Relaxed point defects in Gd3Al5O12 (Ia-3d)

Each is one defect in a periodic cell, named by the atoms that it adds and removes. Nearby atoms may have rearranged, and its site needn't be the most stable one. Unless it was free, the lattice is the bulk crystal's, which may come from another functional.

One interstitial C atom (Al20CGd12O48), relaxed in r2SCAN with the lattice free:
81
Lattice="-6.0807 -6.0535 6.0655 6.0779 -6.1112 -6.1259 6.0759 -6.0507 6.0635" pbc="T T T"
O 7.337 -8.582 -3.474
Al 3.053 -9.14 -3.084
Al 4.578 -6.101 -3.071
O 3.435 -4.869 -2.47
O 5.713 -6.706 -1.832
Gd 6.087 -9.122 -1.569
O 3.642 -8.747 -1.295
O 8.471 -9.468 -1.23
O 2.464 -2.658 -1.218
O 1.793 -6.476 -0.621
C 10.56 -11.442 -0.384
O 0.737 -10.327 -0.414
Al 3.018 -7.63 -0.07
Al 0.185 -12.2 -0.015
Al 6.077 -12.171 -0.046
Gd 3.081 -10.643 -0.046
Al 0 -6.091 -0.016
Gd 3.025 -4.571 -0.023
Al 8.953 -10.49 0.134
O 5.513 -10.361 0.336
O 6.672 -7.884 0.371
O 0.592 -4.276 0.36
O 4.271 -6.496 0.484
O 1.883 -12.577 0.559
O 7.851 -11.779 0.61
O 2.453 -8.769 1.166
Gd -0.007 -9.142 1.496
Al 6.091 -9.137 1.487
Al 0.018 -3.044 1.514
O 5.688 -12.762 1.76
O -0.295 -11.567 1.828
O 0.367 -6.657 1.774
O 9.514 -13.385 2.378
O 3.431 -10.934 2.417
O 2.677 -4.87 2.405
O 4.832 -8.567 2.599
O 7.302 -9.698 2.657
O -1.221 -3.622 2.65
Gd 4.568 -6.24 2.782
Gd 1.545 -12.166 3.028
Al 4.567 -12.171 3.002
Gd 7.597 -12.159 3.016
Al 3.003 -9.152 2.986
Gd -1.507 -6.066 3.032
Al 1.526 -6.094 3.015
Al -3.049 -9.059 3.064
Al 3.06 -3.069 3.064
O 7.318 -14.593 3.357
O 1.221 -9.758 3.4
O -1.218 -8.503 3.426
O 2.554 -7.438 3.473
O 3.441 -13.412 3.588
O -3.412 -4.814 3.632
O 5.686 -11.564 4.241
O 6.451 -6.653 4.241
O 0.413 -5.49 4.273
Al 6.104 -15.194 4.518
Al 0.014 -9.118 4.539
Gd 6.048 -9.088 4.542
O 3.622 -9.485 4.825
O 3.775 -5.899 4.823
O 1.815 -11.749 5.444
O -1.77 -6.451 5.479
O 5.49 -13.964 5.658
O -0.59 -10.344 5.671
O 0.604 -7.884 5.696
Gd 3.057 -13.616 6.037
Al 0.018 -12.138 6.006
Al 3.043 -10.621 6.056
Al -2.979 -7.598 6.077
Gd 2.935 -7.637 6.062
O 5.512 -7.847 6.449
O 4.28 -11.743 6.637
O 2.447 -9.497 7.298
O -2.414 -8.74 7.307
O 3.537 -15.41 7.371
Gd -0.025 -9.114 7.608
O 0.404 -11.536 7.819
O 2.653 -13.309 8.544
Al 1.517 -12.085 9.104
O -1.22 -9.687 9.524

One interstitial P atom (Al20Gd12O48P, net moment 1 μB), relaxed in r2SCAN with the lattice free:
81
Lattice="-6.0365 -6.138 -6.1066 6.0893 -6.0943 -6.2028 5.9928 -6.1179 6.13" pbc="T T T"
O -0.356 -11.668 -10.526
Gd 1.566 -12.465 -9.477
O 1.18 -9.919 -8.685
O 3.438 -13.567 -8.629
P 2.844 -10.281 -8.432
Al -0.055 -9.187 -7.596
O 3.391 -9.633 -7.028
O 5.468 -14.047 -6.529
O -0.609 -10.407 -6.458
O 0.643 -7.943 -6.541
O 1.759 -11.872 -6.443
Gd 3.017 -13.767 -6.21
Al 6.038 -12.223 -6.182
Al -2.982 -7.654 -6.135
Al 0.047 -6.117 -6.138
Gd 3.047 -7.587 -5.984
O 5.427 -7.959 -5.834
Al 2.932 -10.797 -5.749
O -4.338 -6.623 -5.649
O 1.843 -5.693 -5.582
O 4.265 -11.898 -5.46
O 3.638 -15.669 -4.942
O -2.457 -8.769 -4.863
Gd 6.01 -15.313 -4.652
O 2.357 -9.51 -4.723
Al 5.996 -9.199 -4.681
Gd -0.007 -9.137 -4.554
O 6.459 -12.835 -4.36
O 0.339 -11.658 -4.253
O -0.281 -6.777 -4.311
O -2.611 -5.39 -4.225
O 2.625 -13.515 -3.67
O 7.254 -8.615 -3.551
O 3.43 -7.328 -3.645
O 4.792 -9.778 -3.511
O 1.315 -3.653 -3.534
Al 7.557 -12.138 -3.158
Al 3.037 -15.312 -3.099
Al 1.491 -12.295 -3.055
Gd 4.548 -12.292 -3.068
Al -1.536 -6.252 -3.137
Al 4.597 -6.086 -3.106
Al 3.002 -9.156 -3.025
Gd 1.516 -6.018 -2.981
O 4.843 -14.711 -2.723
O 8.759 -13.348 -2.655
O -1.239 -9.762 -2.639
O 1.226 -8.589 -2.577
O 2.64 -11.047 -2.5
O 3.517 -4.825 -2.527
O 6.439 -11.645 -1.871
O 5.741 -6.69 -1.888
O -0.525 -5.525 -1.843
Gd 6.044 -9.186 -1.598
Gd 0.185 -3.089 -1.554
Al -0.018 -9.165 -1.482
O 8.475 -9.567 -1.32
O 3.649 -8.809 -1.305
O 2.502 -2.627 -1.303
O 10.268 -11.833 -0.665
O 4.254 -12.661 -0.643
O 1.73 -6.521 -0.627
O 0.518 -10.439 -0.355
Al 3.012 -7.62 -0.173
Gd 2.956 -10.773 -0.115
Al 9.054 -10.677 -0.062
Gd 2.963 -4.576 -0.066
Al 6.016 -6.118 -0.013
O 5.482 -10.421 0.328
O 6.645 -7.954 0.284
O 0.512 -4.332 0.403
O 4.22 -6.529 0.512
O 2.396 -8.751 1.068
Al 6.13 -9.185 1.429
O 2.596 -4.819 2.454
Al 3.253 -8.606 2.577
O 4.981 -8.445 2.562
Gd 4.551 -5.921 3.121
Al 2.986 -3.076 3.05
O 6.381 -6.7 4.3
Al 5.956 -6.15 6.091
